Relaxed structures: Fm-3m Pt(111) on Pmmn Cu3Al(001)

13 cells of Pt(111) on 4 of Cu3Al(001), with [13-4] along [210]; the film is strained by +1.6% and −3.9% in the plane and +1.6% along its normal. The learned potential PET-MAD placed the film on the substrate, for up to three pairs of terminations. DFT then relaxed up to 6 Å on each side of the interface, with the rest of the substrate held and the rest of the film rigid, and the same atoms of each slab alone.

The interface (Al24Cu72Pt78), relaxed in r2SCAN+rVV10:
174
Lattice="8.3503 5.0961 0 -8.3503 5.0961 0 0 0 38.4" pbc="T T F"
Al -6.263 5.094 6.605
Al -2.088 5.094 6.605
Al 2.087 5.094 6.605
Al 6.262 5.094 6.605
Cu -2.086 2.546 6.65
Cu 2.089 2.546 6.65
Cu -2.086 7.641 6.65
Cu 2.089 7.641 6.65
Cu 0 1.275 7.25
Cu -4.174 3.814 7.251
Cu 0.001 3.814 7.251
Cu 4.176 3.814 7.251
Cu -4.175 6.371 7.25
Cu 0 6.371 7.25
Cu 4.176 6.371 7.25
Cu 0.001 8.91 7.251
Cu 2.086 1.273 8.796
Cu -2.087 3.821 8.796
Cu 2.088 3.821 8.796
Cu -2.089 6.369 8.796
Cu 2.086 6.369 8.796
Cu 6.261 6.369 8.796
Cu -2.087 8.917 8.796
Cu 2.088 8.917 8.796
Al -4.176 2.548 9.505
Al -0.001 2.548 9.505
Al 4.175 2.548 9.505
Cu -4.176 5.095 9.482
Cu 0 5.095 9.482
Cu 4.175 5.095 9.482
Al 0 7.644 9.505
Cu 0 10.191 9.482
Cu -2.087 2.546 10.987
Cu 2.088 2.546 10.987
Al -6.263 5.096 10.99
Al -2.088 5.096 10.99
Al 2.087 5.096 10.99
Al 6.263 5.096 10.99
Cu -2.087 7.643 10.987
Cu 2.088 7.643 10.987
Cu 0 1.27 11.722
Cu -4.175 3.826 11.722
Cu 0 3.826 11.722
Cu 4.175 3.826 11.722
Cu -4.175 6.366 11.722
Cu 0 6.366 11.722
Cu 4.175 6.366 11.722
Cu 0 8.922 11.722
Cu -2.088 1.278 13.171
Cu 2.088 1.278 13.171
Cu -2.088 3.818 13.171
Cu 2.088 3.818 13.171
Cu -2.088 6.374 13.171
Cu 2.088 6.374 13.171
Cu -2.088 8.914 13.171
Cu 2.088 8.914 13.171
Al 0.007 2.529 13.915
Al -4.181 2.558 13.917
Al 4.171 2.567 13.92
Cu -4.189 5.107 13.902
Cu 0.016 5.086 13.901
Cu 4.174 5.107 13.932
Al 0.006 7.636 13.918
Cu 0.002 10.181 13.929
Al -2.085 5.1 15.342
Cu -2.088 2.53 15.399
Al -6.275 5.111 15.434
Al 2.105 5.087 15.439
Al 6.263 5.096 15.419
Cu -2.084 7.664 15.408
Cu 2.091 2.55 15.489
Cu 2.089 7.648 15.453
Cu -0.003 1.241 16.147
Cu 0.018 3.782 16.088
Cu -4.201 3.864 16.114
Cu 0.03 6.332 16.114
Cu -4.187 6.412 16.096
Cu 4.179 6.422 16.141
Cu 0 8.875 16.141
Cu 4.184 3.856 16.157
Cu -2.13 3.826 17.493
Cu -2.036 6.368 17.511
Cu -6.278 3.895 17.673
Cu 2.112 6.313 17.675
Cu 6.197 6.359 17.683
Cu -2.015 8.937 17.696
Cu 2.095 1.312 17.799
Cu 2.096 3.792 17.799
Cu -0.054 4.948 18.186
Cu -4.104 5.246 18.191
Cu 4.201 5.18 18.239
Cu -0.019 10.124 18.243
Al -0.167 2.458 18.288
Al 0.071 7.462 18.346
Al -3.995 7.739 18.308
Al -4.24 2.745 18.355
Pt -1.766 3.762 20.011
Pt -2.453 6.469 20.037
Pt 2.087 7.667 20.03
Pt -1.086 1.073 20.244
Pt -6.862 5.291 20.245
Pt 3.279 2.1 20.329
Pt 0.84 3.109 20.311
Pt 5.255 4.077 20.264
Pt 2.687 4.957 20.25
Pt -0.528 8.572 20.346
Pt 0.134 5.847 20.426
Pt 4.699 6.764 20.369
Pt -4.327 4.414 20.451
Pt 0.399 1.402 22.592
Pt -2.17 2.197 22.611
Pt -0.271 4.152 22.61
Pt 6.79 4.565 22.646
Pt -2.804 4.927 22.59
Pt 1.657 6.11 22.64
Pt -0.936 6.926 22.639
Pt -3.483 7.646 22.606
Pt 1.029 8.836 22.6
Pt -4.768 2.911 22.661
Pt 2.311 3.352 22.657
Pt 4.219 5.285 22.656
Pt -5.4 5.667 22.671
Pt 1.875 1.755 24.927
Pt -0.689 2.55 24.905
Pt -3.253 3.338 24.93
Pt 3.801 3.717 24.945
Pt -5.836 4.101 24.933
Pt 1.229 4.504 24.937
Pt -1.336 5.297 24.906
Pt 5.727 5.694 24.938
Pt -3.898 6.076 24.93
Pt 3.154 6.462 24.936
Pt 0.587 7.258 24.93
Pt -1.984 8.045 24.922
Pt -0.05 10.004 24.919
Pt -1.149 0.939 27.211
Pt 3.347 2.115 27.211
Pt 0.778 2.899 27.211
Pt -1.792 3.683 27.211
Pt 5.274 4.075 27.211
Pt -4.361 4.467 27.211
Pt 2.705 4.859 27.211
Pt -6.93 5.251 27.211
Pt 0.135 5.643 27.211
Pt -2.434 6.427 27.211
Pt 4.631 6.819 27.211
Pt 2.062 7.604 27.211
Pt -0.507 8.387 27.211
Pt 0.36 1.333 29.496
Pt -2.209 2.116 29.496
Pt 2.287 3.293 29.496
Pt -0.282 4.077 29.496
Pt 6.783 4.468 29.496
Pt -2.852 4.861 29.496
Pt 4.214 5.253 29.496
Pt -5.421 5.644 29.496
Pt 1.645 6.037 29.496
Pt -0.925 6.821 29.496
Pt -3.494 7.605 29.496
Pt 3.572 7.997 29.496
Pt 1.002 8.781 29.496
Pt 1.864 1.723 31.822
Pt -0.705 2.506 31.822
Pt -3.274 3.291 31.822
Pt 3.791 3.683 31.822
Pt -5.844 4.075 31.822
Pt 1.222 4.467 31.822
Pt -1.347 5.251 31.822
Pt 5.718 5.643 31.822
Pt -3.917 6.035 31.822
Pt 3.149 6.427 31.822
Pt 0.579 7.211 31.822
Pt -1.99 7.995 31.822
Pt -0.063 9.955 31.822

The strained slab of Fm-3m Pt(111) alone (Pt78), relaxed in r2SCAN+rVV10:
78
Lattice="8.3503 5.0961 0 -8.3503 5.0961 0 0 0 25.6" pbc="T T F"
Pt -1.105 1.028 7.069
Pt 3.391 2.204 7.07
Pt 0.822 2.988 7.069
Pt -1.748 3.772 7.069
Pt 5.318 4.164 7.07
Pt -4.317 4.556 7.069
Pt 2.749 4.948 7.069
Pt -6.886 5.34 7.07
Pt 0.179 5.732 7.069
Pt -2.39 6.516 7.069
Pt 4.676 6.908 7.069
Pt 2.106 7.692 7.069
Pt -0.463 8.476 7.069
Pt 0.407 1.396 9.384
Pt -2.162 2.18 9.384
Pt -4.731 2.964 9.385
Pt 2.334 3.356 9.384
Pt -0.235 4.14 9.384
Pt 6.831 4.532 9.385
Pt -2.804 4.924 9.385
Pt 4.261 5.316 9.385
Pt -5.373 5.708 9.385
Pt 1.692 6.1 9.385
Pt -0.877 6.884 9.385
Pt -3.446 7.668 9.385
Pt 1.05 8.844 9.385
Pt 1.928 1.785 11.667
Pt -0.641 2.569 11.667
Pt -3.211 3.353 11.667
Pt 3.855 3.745 11.667
Pt -5.78 4.137 11.667
Pt 1.286 4.529 11.667
Pt -1.283 5.313 11.667
Pt 5.782 5.705 11.667
Pt -3.853 6.097 11.667
Pt 3.213 6.489 11.667
Pt 0.644 7.273 11.667
Pt -1.926 8.057 11.667
Pt 0.001 10.017 11.667
Pt -1.067 1.004 13.942
Pt 3.429 2.18 13.942
Pt 0.86 2.964 13.942
Pt -1.709 3.748 13.942
Pt 5.356 4.14 13.942
Pt -4.279 4.532 13.942
Pt 2.787 4.924 13.942
Pt -6.848 5.316 13.942
Pt 0.218 5.708 13.942
Pt -2.352 6.492 13.942
Pt 4.714 6.884 13.942
Pt 2.145 7.668 13.942
Pt -0.425 8.452 13.942
Pt 0.442 1.397 16.228
Pt -2.127 2.181 16.228
Pt -4.696 2.965 16.228
Pt 2.369 3.357 16.228
Pt -0.2 4.141 16.228
Pt 6.866 4.533 16.228
Pt -2.769 4.925 16.228
Pt 4.296 5.317 16.228
Pt -5.338 5.709 16.228
Pt 1.727 6.101 16.228
Pt -0.842 6.885 16.228
Pt -3.412 7.669 16.228
Pt 1.085 8.845 16.228
Pt 1.947 1.787 18.554
Pt -0.623 2.571 18.554
Pt -3.192 3.355 18.554
Pt 3.874 3.747 18.554
Pt -5.761 4.139 18.554
Pt 1.304 4.531 18.554
Pt -1.265 5.315 18.554
Pt 5.801 5.707 18.554
Pt -3.834 6.099 18.554
Pt 3.231 6.491 18.554
Pt 0.662 7.275 18.554
Pt -1.907 8.059 18.554
Pt 0.02 10.019 18.554

The interface (Al24Cu72Pt78), relaxed in r2SCAN+rVV10:
174
Lattice="8.3503 5.0961 0 -8.3503 5.0961 0 0 0 38.4" pbc="T T F"
Cu -6.265 3.83 6.636
Cu -2.09 3.83 6.636
Cu 2.086 3.83 6.636
Cu 6.261 3.83 6.636
Cu -6.264 6.36 6.637
Cu -2.089 6.36 6.637
Cu 2.086 6.36 6.637
Cu 6.261 6.36 6.637
Al -4.176 2.549 7.159
Al -0.001 2.549 7.159
Al 4.174 2.549 7.159
Cu -4.175 5.094 7.238
Cu 0 5.094 7.238
Cu 4.175 5.094 7.238
Al -0.001 7.645 7.159
Cu 0 10.19 7.238
Cu -2.087 2.547 8.794
Cu 2.088 2.547 8.794
Al -6.261 5.096 8.78
Al -2.086 5.096 8.78
Al 2.089 5.096 8.78
Al 6.265 5.096 8.78
Cu -2.088 7.643 8.794
Cu 2.088 7.643 8.794
Cu 0 1.281 9.485
Cu -4.176 3.815 9.486
Cu -0.001 3.815 9.486
Cu 4.175 3.815 9.486
Cu -4.175 6.377 9.485
Cu 0 6.377 9.485
Cu 4.175 6.377 9.485
Cu -0.001 8.911 9.486
Cu -2.087 1.276 10.966
Cu 2.088 1.276 10.966
Cu -2.088 3.819 10.964
Cu 2.088 3.819 10.964
Cu -2.088 6.372 10.966
Cu 2.088 6.372 10.966
Cu -2.088 8.915 10.964
Cu 2.088 8.915 10.964
Cu 0 0 11.694
Al -4.175 2.548 11.707
Al 0 2.548 11.707
Al 4.175 2.548 11.707
Cu -4.175 5.096 11.694
Cu 0 5.096 11.694
Cu 4.175 5.096 11.694
Al 0 7.644 11.707
Cu -2.088 2.548 13.173
Cu 2.088 2.548 13.173
Al -6.263 5.096 13.16
Al -2.088 5.096 13.16
Al 2.088 5.096 13.16
Al 6.263 5.096 13.16
Cu -2.088 7.644 13.173
Cu 2.088 7.644 13.173
Cu -0.015 1.273 13.888
Cu -4.159 3.822 13.887
Cu 4.179 3.825 13.918
Cu -0.002 3.85 13.912
Cu 4.175 6.342 13.912
Cu -4.158 6.354 13.895
Cu -0.002 6.369 13.919
Cu -0.017 8.935 13.898
Cu 2.087 1.296 15.336
Cu 2.09 8.899 15.338
Cu 2.088 3.845 15.409
Cu 6.245 3.834 15.448
Cu -2.067 6.363 15.449
Cu 2.086 6.351 15.416
Cu 6.246 6.369 15.445
Cu -2.072 3.828 15.452
Al -0.006 2.571 16.027
Al 4.182 7.622 16.028
Cu -0.043 0.033 16.07
Cu -4.133 5.069 16.06
Cu 0.015 5.136 16.129
Cu 4.158 5.058 16.136
Al -4.162 7.602 16.062
Al -0.009 7.693 16.067
Al -6.269 5.1 17.43
Cu 2.138 2.569 17.573
Cu 2.042 7.632 17.593
Cu -2.084 2.557 17.748
Cu -2.08 7.636 17.689
Al 6.257 5.17 17.91
Al -2.079 5.031 17.963
Al 2.098 5.091 18.018
Cu -4.294 3.734 18.144
Cu 0.116 1.38 18.159
Cu 4.202 3.675 18.222
Cu 0.074 3.841 18.157
Cu -4.197 6.234 18.207
Cu 4.107 6.362 18.167
Cu 0 6.507 18.209
Cu 0.012 9.066 18.224
Pt -6.216 5.102 19.832
Pt 1.44 2.716 20.113
Pt 6.038 3.907 20.076
Pt -1.757 6.321 20.109
Pt 2.838 7.502 20.139
Pt 5.437 6.662 20.216
Pt -1.161 3.52 20.251
Pt 3.414 4.796 20.277
Pt 0.835 5.419 20.279
Pt -0.416 0.676 20.411
Pt -3.642 4.454 20.363
Pt -4.326 7.198 20.418
Pt 0.266 8.113 20.423
Pt -4.047 2.758 22.546
Pt 1.103 1.189 22.567
Pt -1.484 1.957 22.616
Pt 2.979 3.2 22.617
Pt 0.421 3.912 22.578
Pt -2.141 4.725 22.615
Pt 4.955 5.108 22.561
Pt -4.723 5.529 22.598
Pt 2.363 5.922 22.583
Pt -0.225 6.636 22.633
Pt -2.777 7.469 22.607
Pt 1.755 8.654 22.575
Pt -0.846 9.373 22.64
Pt 0.01 2.35 24.898
Pt -2.565 3.12 24.887
Pt 4.5 3.538 24.898
Pt -5.125 3.917 24.868
Pt 1.925 4.32 24.891
Pt -7.689 4.702 24.899
Pt -0.641 5.082 24.901
Pt 6.433 5.478 24.895
Pt -3.205 5.875 24.912
Pt 3.864 6.275 24.868
Pt -5.774 6.667 24.878
Pt 1.297 7.056 24.899
Pt -1.282 7.829 24.903
Pt -0.443 0.742 27.176
Pt 1.484 2.702 27.176
Pt -1.085 3.486 27.176
Pt 5.98 3.878 27.176
Pt -3.655 4.27 27.176
Pt 3.411 4.662 27.176
Pt -6.224 5.054 27.176
Pt 0.841 5.446 27.176
Pt -1.728 6.23 27.176
Pt 5.338 6.622 27.176
Pt -4.297 7.014 27.176
Pt 2.768 7.406 27.176
Pt 0.199 8.19 27.176
Pt 1.066 1.135 29.461
Pt -1.503 1.919 29.461
Pt -4.072 2.703 29.461
Pt 2.993 3.095 29.461
Pt 0.424 3.879 29.461
Pt -2.145 4.663 29.461
Pt 4.92 5.055 29.461
Pt -4.715 5.447 29.461
Pt 2.351 5.839 29.461
Pt -0.218 6.623 29.461
Pt -2.788 7.407 29.461
Pt 1.709 8.583 29.461
Pt -0.861 9.367 29.461
Pt 0.001 2.309 31.787
Pt -2.568 3.093 31.787
Pt 4.497 3.485 31.787
Pt -5.138 3.877 31.787
Pt 1.928 4.269 31.787
Pt -0.641 5.053 31.787
Pt 6.425 5.445 31.787
Pt -3.21 5.837 31.787
Pt 3.855 6.229 31.787
Pt -5.78 6.621 31.787
Pt 1.286 7.013 31.787
Pt -1.283 7.797 31.787
Pt 0.643 9.757 31.787
